Relaxed surfaces of SrMgSi2O6 (C2/c)

Miller indices refer to the conventional cell with roughly a = 9.9 Å, b = 9.0 Å, c = 5.3 Å, beta = 106.0°. A slab's termination, or an adsorbate's site, needn't be the most stable one. Unless it was free, the lattice is the bulk crystal's, which may come from another functional.

A (110) slab (4 Mg, 24 O, 8 Si and 4 Sr atoms), relaxed in r2SCAN:
40
Lattice="5.2846 0 0 1.2564 6.6108 0 0 0 29.947" pbc="T T F"
O 1.913 6.506 8.062
O 5.556 4.432 9.12
Si 1.635 5.426 9.172
Sr 1.236 1.873 9.347
O 2.814 4.229 9.317
Si 4.256 4.114 10.121
O 4.433 2.54 10.534
O 1.551 6.294 10.555
Mg 4 0.582 11.294
O 4.276 5.25 11.298
O 2.194 1.27 11.859
Mg 2.555 5.942 12.245
O 1.98 3.948 12.462
Si 2.196 2.453 12.946
O 4.826 0.189 13.068
Sr 5.153 4.552 13.573
O 3.612 2.393 13.853
O 0.961 2.199 14.077
Si 4.849 1.294 14.224
O 3.205 5.949 14.219
O 4.592 0.871 15.728
Si 2.949 5.526 15.723
O 1.552 4.621 15.87
O 4.186 4.427 16.094
Sr 2.644 2.268 16.374
O 1.715 0.02 16.879
Si 5.601 4.367 17.001
O 5.818 2.872 17.485
Mg 5.242 0.877 17.702
O 5.603 5.55 18.088
O 3.522 1.57 18.649
Mg 3.797 6.237 18.653
O 0.962 0.526 19.392
O 3.364 4.279 19.413
Si 3.541 2.706 19.826
O 4.983 2.59 20.63
Sr 1.277 4.947 20.6
Si 0.878 1.394 20.775
O 2.242 2.388 20.827
O 0.6 0.314 21.885

A (010) slab (6 Mg, 36 O, 12 Si and 6 Sr atoms), relaxed in r2SCAN:
60
Lattice="5.2846 0 0 2.5128 9.4957 0 0 0 29.1111" pbc="T T F"
O 1.881 3.294 7.686
O 3.275 6.202 7.686
Sr 5.22 4.748 7.979
Si 2.237 2.646 9.068
Si 2.918 6.85 9.068
O 2.347 1.059 9.265
O 2.808 8.436 9.265
Mg 3.963 0 9.446
O 3.71 3.269 9.693
O 6.73 6.227 9.693
O 1.045 3.269 10.128
O 4.11 6.226 10.128
O 4.894 1.125 10.746
O 5.546 8.371 10.746
Mg 1.321 0 10.785
Si 4.9 2.734 10.778
Si 5.54 6.762 10.778
Sr 2.578 4.748 11.703
O 4.611 3.421 12.182
O 5.829 6.075 12.182
O 1.932 1.356 12.311
O 3.223 8.14 12.311
Sr 3.963 0 12.808
Si 1.678 2.071 13.709
Mg 5.22 4.748 13.705
Si 3.477 7.425 13.709
O 1.686 3.668 13.809
O 3.469 5.828 13.809
O 5.557 1.476 14.402
O 4.883 8.019 14.402
O 2.914 1.476 14.71
O 2.241 8.019 14.71
O 4.329 3.668 15.302
O 6.111 5.828 15.302
Si 4.32 2.071 15.402
Mg 2.578 4.748 15.406
Si 6.119 7.425 15.402
Sr 1.321 0 16.303
O 4.574 1.356 16.8
O 5.865 8.14 16.8
O 1.969 3.421 16.929
O 3.186 6.075 16.929
Sr 5.22 4.748 17.408
Mg 3.963 0 18.326
Si 2.258 2.734 18.333
Si 2.897 6.762 18.333
O 2.252 1.125 18.366
O 2.903 8.371 18.366
O 3.688 3.269 18.983
O 6.752 6.226 18.983
O 1.067 3.269 19.418
O 4.088 6.227 19.418
Mg 1.321 0 19.665
O 4.989 1.059 19.846
O 5.45 8.436 19.846
Si 4.879 2.646 20.044
Si 5.561 6.85 20.044
Sr 2.578 4.748 21.132
O 4.523 3.294 21.425
O 5.917 6.202 21.425

A (13-1) slab (8 Mg, 48 O, 16 Si and 8 Sr atoms), relaxed in r2SCAN:
80
Lattice="9.2999 0 0 2.8983 9.4579 0 0 0 24.9955" pbc="T T F"
O 5.796 3.099 6.951
O 3.536 0.42 7.683
O 11.201 7.817 7.842
O 1.168 2.962 7.917
Si 6.928 3.272 8.018
O 7.922 4.558 7.969
Sr 4.21 8.322 8.029
Sr 3.691 2.808 8.101
O 7.949 1.998 8.394
Mg 10.048 4.789 8.541
O 8.863 9.016 8.782
Si 9.512 2.123 8.886
Mg 7.45 6.157 8.88
Si 7.236 9.233 8.884
Si 10.149 7.907 9.019
O 9.32 6.484 9.232
O 6.536 7.815 9.262
O 0.724 0.7 9.402
O 5.999 3.316 9.458
O 2.491 5.038 9.473
O 4.204 0.891 10.168
O 9.4 3.193 10.266
O 4.111 7.062 10.385
O 10.768 8.33 10.461
O 6.825 5.505 10.623
Si 3.338 5.678 10.659
Sr 6.788 1.032 10.765
Si 5.99 4.14 10.886
Mg 3.336 8.905 11.099
O 4.399 4.495 11.156
Mg 6.044 7.301 11.279
O 2.24 2.281 11.458
Si 3.338 1.009 11.591
Sr 9.051 5.813 11.645
Si 9.928 2.505 11.667
O 5.359 9.136 11.758
O 9.1 1.202 11.983
O 6.571 3.165 11.995
O 2.399 5.831 12.097
O 7.903 7.962 12.214
O 4.295 1.496 12.781
O 9.799 3.627 12.898
O 5.627 6.293 13.001
O 3.098 8.256 13.013
O 6.839 0.322 13.238
Si 2.271 6.953 13.328
Sr 3.147 3.645 13.35
Si 8.86 8.449 13.404
O 9.958 7.177 13.537
Mg 6.154 2.157 13.717
O 7.8 4.963 13.84
Mg 8.862 0.553 13.896
Si 6.208 5.318 14.11
Sr 5.41 8.426 14.23
Si 8.86 3.78 14.337
O 5.374 3.953 14.372
O 1.43 1.128 14.534
O 8.087 2.396 14.61
O 2.798 6.265 14.73
O 7.994 8.567 14.827
O 9.708 4.42 15.522
O 6.199 6.142 15.538
O 11.474 8.758 15.594
O 5.662 1.643 15.733
O 2.878 2.974 15.763
Si 2.05 1.551 15.976
Si 4.962 0.225 16.111
Mg 4.748 3.301 16.115
Si 2.686 7.335 16.11
O 3.335 0.442 16.213
Mg 2.151 4.669 16.454
O 4.249 7.46 16.601
Sr 8.507 6.65 16.895
Sr 7.989 1.136 16.967
O 4.276 4.9 17.027
Si 5.27 6.186 16.977
O 11.03 6.496 17.079
O 0.998 1.641 17.153
O 8.662 9.038 17.313
O 6.403 6.358 18.045

A (111) slab (6 Mg, 36 O, 12 Si and 6 Sr atoms), relaxed in r2SCAN:
60
Lattice="6.7292 0 0 -1.4266 9.1898 0 0 0 25.8824" pbc="T T F"
O 3.581 5.877 7.755
O 0.34 1.8 7.92
Mg 5.489 6.261 8.137
O 2.366 3.57 8.194
O 0.855 5.845 8.412
Si 2.344 5.182 8.46
O 4.733 0.21 8.712
O -1.023 8.066 8.678
Sr 4.887 2.575 8.764
Si 1.285 2.516 8.935
Sr 1.299 8.291 9.26
Si 4.563 8.826 9.51
O 2.384 1.579 9.793
O 5.232 5.305 9.847
O 0.404 3.345 10.014
O 2.589 5.249 10.198
Mg 0.341 5.247 10.541
O 3.834 7.527 10.453
O 6.486 0.584 10.726
Si 4.016 5.927 10.657
O 4.327 2.518 11.289
Si 2.955 1.707 11.36
O 0.619 7.014 11.46
Mg -0.304 2.415 11.673
O 3.243 0.104 11.776
O 1.787 2.267 12.321
O 4.226 5.718 12.289
O -0.174 4.433 12.389
Si 0.995 8.088 12.575
Sr 4.254 8.614 12.689
Sr 2.142 4.523 13.194
Si 5.401 5.049 13.308
O -0.159 8.703 13.493
O 6.036 1.68 13.561
O 2.171 7.419 13.594
O 4.58 3.842 14.107
Mg 1.397 1.532 14.209
O 5.777 6.123 14.423
Si 4.868 2.24 14.523
O 3.495 1.428 14.593
O 1.337 3.362 15.157
Si 2.38 7.21 15.226
Mg -0.674 7.889 15.342
O 2.562 5.609 15.429
O 3.807 7.888 15.684
O 0.689 0.601 15.868
O 1.164 7.832 16.035
O 5.439 2.368 16.09
Si 1.833 4.31 16.372
Sr 5.097 4.846 16.623
Si -0.191 1.43 16.948
Sr 2.936 1.371 17.118
O 3.09 3.737 17.17
O 0.69 5.071 17.205
Si 4.053 7.955 17.423
O 5.541 7.292 17.471
O 5.457 0.377 17.689
Mg 0.907 6.875 17.746
O 0.753 2.147 17.963
O 2.815 7.26 18.128
